Relaxed structures from a DFT study of these cases:
- the reaction O-H* + Ru(tmm)(CO)3 → O-Ru(CO)3(tmm·H)* (Ru(tmm)(CO)3 = tricarbonyl(trimethylenemethane)ruthenium) at a full inhibitor layer of (dimethylamino)trimethylsilane (bound by SiMe3(NMe2) + H* → SiC3H9* + C2H7N; 3.4 per nm²), less one molecule per cell, on amorphous TiO2 with 4.1 OH per nm²
- tricarbonyl(trimethylenemethane)ruthenium adsorbed on a full inhibitor layer of (dimethylamino)trimethylsilane (bound by SiMe3(NMe2) + H* → SiC3H9* + C2H7N; 3.4 per nm²), less one molecule per cell, on amorphous TiO2 with 4.1 OH per nm²
- the reaction Ru(tmm)(CO)3 → Ru(tmm)(CO)2* + CO (Ru(tmm)(CO)3 = tricarbonyl(trimethylenemethane)ruthenium) at a full inhibitor layer of (dimethylamino)trimethylsilane (bound by SiMe3(NMe2) + H* → SiC3H9* + C2H7N; 3.4 per nm²), less one molecule per cell, on amorphous TiO2 with 4.1 OH per nm²
- the reaction Ru(tmm)(CO)3 → Ru(tmm)(CO)2* + CO (Ru(tmm)(CO)3 = tricarbonyl(trimethylenemethane)ruthenium) at a full inhibitor layer of (dimethylamino)trimethylsilane (bound by SiMe3(NMe2) + H* → SiC3H9* + C2H7N; 3.4 per nm²) on amorphous TiO2 with 4.1 OH per nm²
- tricarbonyl(trimethylenemethane)ruthenium adsorbed on a full inhibitor layer of (dimethylamino)trimethylsilane (bound by SiMe3(NMe2) + H* → SiC3H9* + C2H7N; 3.4 per nm²) on amorphous TiO2 with 4.1 OH per nm²

They can include metastable forms and reference structures, such as a clean host or a free molecule. Learned potentials proposed many of the starting structures, and made any amorphous part.

A slab (C12H38O75Si4Ti36), relaxed in r2SCAN+rVV10 with the first 47 atoms held:
165
Lattice="13 0 0 -6.5 11.2583 0 0 0 30" pbc="T T F"
O 7.145 3.862 6
O -3.152 5.491 6.403
O 4.19 3.112 6.476
O 3.922 0.177 6.751
Ti 8.773 4.061 6.781
O -2.293 8.465 6.923
O 9.6 2.466 7.042
Ti 5.65 3.967 7.07
Ti -2.344 6.75 7.475
Ti 3.905 1.723 7.724
O 5.365 5.664 7.66
Ti -2.189 10.043 7.885
O -0.652 6.258 7.987
Ti 9.406 1.253 8.396
O 8.118 4.448 8.43
O 4.618 8.38 8.356
O 4.009 11.092 8.418
O 5.609 2.754 8.466
O 7.615 0.843 8.588
O 2.293 1.978 8.579
O -0.467 9.516 8.633
O -3.709 9.711 8.83
Ti 5.281 6.845 9.042
O 4.681 0.531 9.054
O -3.212 6.684 9.059
O 7.301 7.459 9.077
O 1.489 4.777 9.332
O 6.505 10.214 9.357
Ti 4.756 9.804 9.48
Ti 6.247 1.338 9.596
Ti 8.244 5.801 9.605
Ti 0.101 5.889 9.558
Ti -5.105 9.102 9.731
O 9.809 2.031 9.945
O 3.756 6.204 9.909
Ti 1.299 1.832 10.098
Ti 0.307 9.35 10.187
O 2.165 9.78 10.227
O -0.526 1.768 10.281
O 6.402 5.481 10.282
O 0.693 7.411 10.531
Ti 2.87 4.807 10.566
O -1.097 5.112 10.661
O 4.293 3.589 10.766
O 5.373 8.192 10.752
O -0.17 11.157 10.923
O 1.778 0.325 10.963
O 6.782 2.58 11.076
Ti 10.978 1.407 11.2
O 8.894 5.035 11.15
O -1.375 8.967 11.248
O 1.811 3.08 11.337
O 4.433 10.676 11.294
Ti 5.806 4.25 11.446
O -4.348 8.799 11.432
Ti -2.46 4.938 11.827
Ti 2.682 10.115 11.956
O 8.865 0.711 12.069
O 10.749 3.06 12.095
O 1.92 5.508 12.096
Ti 1.489 7.289 12.306
Ti 5.07 7.48 12.338
Ti -2.769 8.589 12.33
O 4.641 5.577 12.421
O 3.113 8.076 12.362
O 0.934 9.357 12.437
O -2.437 6.756 12.533
Ti 7.563 1.824 12.639
Ti 2.139 0.041 12.704
Ti -0.699 10.485 12.654
O -2.665 10.672 12.713
O 6.817 6.977 12.913
O 11.82 1.173 13.119
Ti 1.785 3.357 13.192
O 6.25 3.904 13.345
O 6.405 0.709 13.51
O -5.675 10.287 13.489
O 2.048 1.606 13.576
O 5.378 8.859 13.563
O 8.508 2.789 13.83
O -2.299 4.713 13.779
Ti -1.546 2.973 13.9
O 0.174 3.644 13.927
O 0.544 6.951 13.939
Ti 7.317 8.342 13.948
O -1.256 9.118 13.899
Ti 5.358 10.755 13.891
O 3.429 10.436 13.956
H 0.255 6.032 14.059
O -3.805 8.151 14.064
O 3.189 3.977 14.191
Ti 4.733 4.852 14.198
Ti -2.981 6.405 14.406
Ti 7.606 3.976 14.942
O 4.481 6.484 14.938
O 8.467 5.539 15.005
Ti -0.496 8.313 15.3
O 10.862 2.461 15.516
O -1.64 6.769 15.479
O 1.204 9.074 15.453
H 2.502 0.249 15.621
Ti 2.716 9.993 15.613
O 5.762 11.075 15.584
O 6.819 8.068 15.68
O 5.798 4.203 15.771
H 4.679 1.379 15.873
H -4.312 9.807 16.021
H 0.74 2.466 16.237
Ti 5.147 7.619 16.208
O 3.935 8.942 16.436
C -4.421 10.832 16.369
O 9.006 0.302 16.511
O 8.163 3.124 16.456
H 6.262 1.209 16.635
Ti 9.56 2.014 16.717
H 2.795 3.724 16.681
Si 0.353 0.107 16.828
C 5.25 1.594 16.781
O -1.198 9.004 16.818
C 0.448 1.934 17.146
Si 5.224 3.413 17.161
H -3.795 10.934 17.261
H -0.481 2.366 17.51
C 3.487 3.998 17.477
H 4.797 1.02 17.594
H 3.457 5.079 17.621
H -3.414 6.751 17.6
H -4.141 8.356 17.7
O 5.328 6.789 17.805
H 1.225 2.113 17.894
H 6.137 6.36 18.1
H -0.491 6.28 18.151
C -3.422 7.683 18.17
H 6.282 9.376 18.234
H 7.15 4.469 18.334
Si -1.711 8.431 18.283
C 6.232 10.462 18.334
O 10.182 2.26 18.382
H 3.13 3.536 18.403
C 6.295 3.86 18.633
H 5.195 10.73 18.553
C -0.498 7.124 18.846
H 0.518 7.523 18.905
H 6.712 2.959 19.09
H -3.787 7.454 19.177
H -2.497 10.589 19.236
H -6.156 10.735 19.2
H 5.719 4.393 19.392
C -1.719 9.862 19.483
H -0.759 10.382 19.473
H -2.894 5.052 19.553
H -0.262 3.404 19.821
H -0.759 6.735 19.834
Si 10.385 2.64 19.979
H -0.333 1.671 20.152
H 8.613 4.372 20.207
C 9.702 4.347 20.283
C -0.795 2.632 20.381
H -1.906 9.513 20.502
H 8.424 1.327 20.738
H 9.898 0.359 20.802
C 9.488 1.355 20.987
H 9.978 4.705 21.278
H -0.646 2.831 21.446
H 9.575 1.559 22.057

A slab (C19H44O78RuSi4Ti36), relaxed in r2SCAN+rVV10 with the first 47 atoms held:
182
Lattice="13 0 0 -6.5 11.2583 0 0 0 32.5" pbc="T T F"
O 7.145 3.862 6
O -3.152 5.491 6.403
O 4.19 3.112 6.476
O 3.922 0.177 6.751
Ti 8.773 4.061 6.781
O -2.293 8.465 6.923
O 9.6 2.466 7.042
Ti 5.65 3.967 7.07
Ti -2.344 6.75 7.476
Ti 3.905 1.723 7.724
O 5.365 5.664 7.66
Ti -2.189 10.043 7.885
O -0.652 6.258 7.987
Ti 9.406 1.253 8.396
O 8.118 4.448 8.43
O 4.618 8.38 8.356
O 4.009 11.092 8.418
O 5.609 2.754 8.466
O 7.615 0.843 8.588
O 2.293 1.978 8.579
O -0.467 9.516 8.633
O -3.709 9.711 8.83
Ti 5.281 6.845 9.042
O 4.681 0.531 9.054
O -3.212 6.684 9.059
O 7.301 7.459 9.077
O 1.489 4.777 9.332
O 6.505 10.214 9.358
Ti 4.756 9.804 9.48
Ti 6.247 1.338 9.596
Ti 8.244 5.801 9.605
Ti 0.101 5.889 9.558
Ti -5.105 9.102 9.731
O 9.809 2.031 9.945
O 3.756 6.204 9.909
Ti 1.299 1.832 10.098
Ti 0.307 9.35 10.187
O 2.165 9.78 10.227
O -0.526 1.768 10.281
O 6.402 5.481 10.282
O 0.693 7.411 10.531
Ti 2.87 4.807 10.566
O -1.097 5.112 10.661
O 4.293 3.589 10.766
O 5.373 8.192 10.752
O -0.17 11.157 10.923
O 1.778 0.325 10.963
O 6.788 2.582 11.066
Ti 10.978 1.408 11.2
O 8.892 5.038 11.151
O 1.812 3.082 11.334
O -1.371 8.974 11.272
O 4.436 10.674 11.292
Ti 5.809 4.247 11.441
O -4.34 8.793 11.42
Ti -2.461 4.945 11.828
Ti 2.688 10.115 11.957
O 8.871 0.708 12.063
O 10.751 3.067 12.09
O 1.933 5.506 12.099
Ti 1.492 7.293 12.301
Ti 5.079 7.484 12.34
Ti -2.785 8.598 12.34
O 4.66 5.576 12.443
O 3.122 8.074 12.368
O 0.941 9.353 12.441
O -2.447 6.766 12.536
Ti 7.567 1.823 12.63
Ti 2.132 0.042 12.71
Ti -0.699 10.472 12.662
O -2.673 10.667 12.726
O 6.824 6.982 12.939
O 11.826 1.178 13.109
Ti 1.792 3.369 13.187
O 6.27 3.884 13.331
O 6.409 0.71 13.495
O -5.668 10.276 13.505
O 2.044 1.615 13.568
O 5.386 8.859 13.565
O 8.529 2.774 13.821
O -2.301 4.719 13.78
Ti -1.537 2.984 13.892
O 0.181 3.664 13.913
O 0.516 6.955 13.907
O -1.241 9.145 13.947
Ti 5.366 10.765 13.89
H 0.233 6.035 14.033
Ti 7.288 8.325 14.008
O 3.436 10.435 13.956
O -3.823 8.164 14.071
O 3.201 3.979 14.196
Ti 4.762 4.818 14.205
Ti -2.989 6.416 14.404
Ti 7.639 3.965 14.929
O 8.452 5.554 14.987
O 4.528 6.437 14.991
Ti -0.482 8.304 15.329
O 10.891 2.472 15.511
O -1.66 6.786 15.483
O 1.246 9.043 15.457
H 2.515 0.384 15.61
Ti 2.735 9.995 15.618
O 5.779 11.126 15.568
H 4.922 1.156 15.706
O 6.761 8.013 15.742
O 5.83 4.111 15.764
H -4.281 9.934 15.985
H 0.689 2.594 16.266
Ti 5.108 7.554 16.302
C -4.403 10.955 16.347
H 6.544 1.053 16.394
O 4.016 8.963 16.403
O 9.018 0.317 16.478
O 8.222 3.151 16.451
C 5.519 1.364 16.598
H 2.912 3.319 16.609
O 1.143 5.962 16.619
Ti 9.597 2.018 16.719
Si 0.363 0.201 16.809
C 2.15 6.44 16.799
O -1.134 8.967 16.875
Si 5.355 3.147 17.085
C 0.405 2.024 17.153
H -3.784 11.047 17.246
H 5.14 0.721 17.397
C 3.586 3.563 17.428
H -0.54 2.415 17.521
H -3.493 6.921 17.591
H 3.499 4.628 17.654
H -4.185 8.539 17.73
H 1.161 2.206 17.92
O 5.259 6.737 17.986
H 5.942 6.081 18.168
C -3.484 7.838 18.186
H 6.349 9.446 18.175
H 3.255 3.027 18.322
Si -1.748 8.515 18.348
C 6.266 10.527 18.3
O 10.204 2.245 18.386
H 7.133 4.351 18.366
H -0.71 6.265 18.489
H 5.221 10.756 18.527
C 6.343 3.633 18.599
O 2.319 9.387 18.913
H 6.853 2.763 19.022
C -0.675 7.18 19.086
H -2.41 10.801 19.114
H 0.368 7.495 19.165
H -3.861 7.586 19.183
C 3.032 8.538 19.238
H -6.13 10.795 19.172
H 5.688 4.049 19.37
C -1.725 10.02 19.453
H -0.718 10.446 19.49
H 9.965 4.957 19.715
H -0.293 3.422 19.911
C 2.818 5.839 19.875
Ru 4.138 7.174 19.908
Si 10.385 2.54 20.009
O 1.982 5.059 20.037
H -1.016 6.927 20.095
H -0.295 1.673 20.154
H 8.513 4.146 20.317
H 6.724 8.328 20.333
C -0.802 2.602 20.422
C 9.6 4.186 20.399
H -2.012 9.75 20.473
H 10.019 0.191 20.682
H 8.494 1.069 20.653
H 6.56 5.91 20.807
C 5.763 8.463 20.816
C 9.55 1.148 20.923
H 5.464 9.484 21.014
C 5.587 6.088 21.253
H 9.848 4.501 21.417
H -0.671 2.755 21.496
C 5.251 7.42 21.636
H 5.159 5.259 21.805
H 9.611 1.291 22.005
C 3.865 7.593 22.003
H 3.513 8.596 22.216
H 3.374 6.803 22.558

A slab (C18H44O77RuSi4Ti36), relaxed in r2SCAN+rVV10 with the first 47 atoms held:
180
Lattice="13 0 0 -6.5 11.2583 0 0 0 32.5" pbc="T T F"
O 7.145 3.862 6
O -3.152 5.491 6.403
O 4.19 3.112 6.476
O 3.922 0.177 6.751
Ti 8.773 4.061 6.781
O -2.293 8.465 6.923
O 9.6 2.466 7.042
Ti 5.65 3.967 7.07
Ti -2.344 6.75 7.476
Ti 3.905 1.723 7.724
O 5.365 5.664 7.66
Ti -2.189 10.043 7.885
O -0.652 6.258 7.987
Ti 9.406 1.253 8.396
O 8.118 4.448 8.43
O 4.618 8.38 8.356
O 4.009 11.092 8.418
O 5.609 2.754 8.466
O 7.615 0.843 8.588
O 2.293 1.978 8.579
O -0.467 9.516 8.633
O -3.709 9.711 8.83
Ti 5.281 6.845 9.042
O 4.681 0.531 9.054
O -3.212 6.684 9.059
O 7.301 7.459 9.077
O 1.489 4.777 9.332
O 6.505 10.214 9.358
Ti 4.756 9.804 9.48
Ti 6.247 1.338 9.596
Ti 8.244 5.801 9.605
Ti 0.101 5.889 9.558
Ti -5.105 9.102 9.731
O 9.809 2.031 9.945
O 3.756 6.204 9.909
Ti 1.299 1.832 10.098
Ti 0.307 9.35 10.187
O 2.165 9.78 10.227
O -0.526 1.768 10.281
O 6.402 5.481 10.282
O 0.693 7.411 10.531
Ti 2.87 4.807 10.566
O -1.097 5.112 10.661
O 4.293 3.589 10.766
O 5.373 8.192 10.752
O -0.17 11.157 10.923
O 1.778 0.325 10.963
O 6.784 2.581 11.071
Ti 10.978 1.407 11.201
O 8.893 5.036 11.15
O 1.811 3.08 11.335
O -1.377 8.973 11.255
O 4.435 10.673 11.296
Ti 5.808 4.248 11.444
O -4.345 8.804 11.427
Ti -2.461 4.94 11.827
Ti 2.684 10.113 11.958
O 8.868 0.708 12.066
O 10.75 3.063 12.092
O 1.927 5.508 12.096
Ti 1.49 7.29 12.308
Ti 5.075 7.486 12.339
Ti -2.776 8.593 12.336
O 4.651 5.584 12.44
O 3.118 8.073 12.363
O 0.936 9.353 12.438
O -2.444 6.761 12.533
Ti 7.565 1.821 12.636
Ti 2.129 0.028 12.706
Ti -0.702 10.478 12.655
O -2.671 10.671 12.722
O 6.821 6.976 12.933
O 11.817 1.172 13.115
Ti 1.785 3.35 13.187
O 6.262 3.897 13.334
O 6.406 0.707 13.503
O -5.678 10.27 13.503
O 2.033 1.597 13.57
O 5.377 8.848 13.577
O 8.519 2.777 13.828
O -2.302 4.715 13.777
Ti -1.543 2.977 13.898
O 0.177 3.651 13.922
O 0.544 6.948 13.936
O -1.253 9.122 13.907
Ti 5.357 10.754 13.888
Ti 7.298 8.323 13.994
O 3.426 10.424 13.956
H 0.256 6.029 14.056
O -3.817 8.154 14.071
O 3.21 3.956 14.168
Ti 4.747 4.832 14.201
Ti -2.983 6.409 14.406
Ti 7.627 3.97 14.937
O 8.461 5.547 14.997
O 4.483 6.438 15.016
Ti -0.496 8.313 15.31
O 10.874 2.473 15.515
O -1.644 6.772 15.479
O 1.216 9.064 15.455
H 2.498 0.327 15.633
Ti 2.72 9.987 15.618
O 5.758 11.102 15.572
H 4.852 1.215 15.731
O 6.785 8.015 15.727
O 5.817 4.146 15.758
H -4.31 9.883 16.03
H 0.655 2.56 16.287
Ti 5.126 7.57 16.28
O 3.979 8.931 16.412
C -4.429 10.909 16.376
O 9.004 0.312 16.471
H 6.431 1.105 16.514
O 8.188 3.143 16.46
H 2.841 3.295 16.545
C 5.4 1.437 16.65
Ti 9.571 2.015 16.716
Si 0.336 0.165 16.824
O -1.197 9.002 16.821
Si 5.257 3.237 17.081
C 0.382 1.985 17.174
C 3.48 3.705 17.325
H -3.816 11.012 17.277
H 4.965 0.823 17.443
H 3.34 4.789 17.351
H -0.56 2.374 17.554
H -3.532 6.924 17.576
H 1.147 2.164 17.934
H -4.158 8.546 17.883
O 5.236 6.76 17.965
H 5.875 6.06 18.147
H -0.643 6.194 18.097
C -3.447 7.795 18.231
H 6.3 9.412 18.192
H 3.133 3.319 18.286
Si -1.689 8.433 18.301
C 6.219 10.494 18.307
O 10.176 2.23 18.385
H 7.064 4.391 18.363
H 5.173 10.729 18.522
C 6.237 3.717 18.602
C -0.553 7.037 18.79
H 0.49 7.362 18.794
O 2.294 9.414 18.929
H 6.7 2.834 19.05
H -3.753 7.484 19.235
C 3.002 8.553 19.231
H -6.186 10.765 19.184
H -2.278 10.64 19.279
H 5.594 4.178 19.356
C -1.561 9.847 19.509
H -0.557 10.277 19.487
H 9.999 4.959 19.676
C 2.801 5.84 19.846
H -0.779 6.663 19.792
H -0.319 3.355 19.944
Ru 4.109 7.186 19.891
Si 10.334 2.537 20.008
O 1.977 5.051 20.019
H -0.374 1.608 20.199
H 8.504 4.203 20.241
H 6.689 8.349 20.349
C 9.588 4.21 20.359
C -0.859 2.553 20.452
H -1.762 9.508 20.528
H 8.394 1.123 20.634
H 9.894 0.206 20.702
H 6.532 5.931 20.796
C 5.721 8.475 20.823
C 9.446 1.178 20.923
H 5.417 9.494 21.027
C 5.554 6.097 21.238
H 9.813 4.53 21.379
H -0.742 2.71 21.528
C 5.207 7.423 21.629
H 5.13 5.26 21.779
H 9.491 1.334 22.003
C 3.818 7.586 21.985
H 3.457 8.584 22.207
H 3.328 6.787 22.529
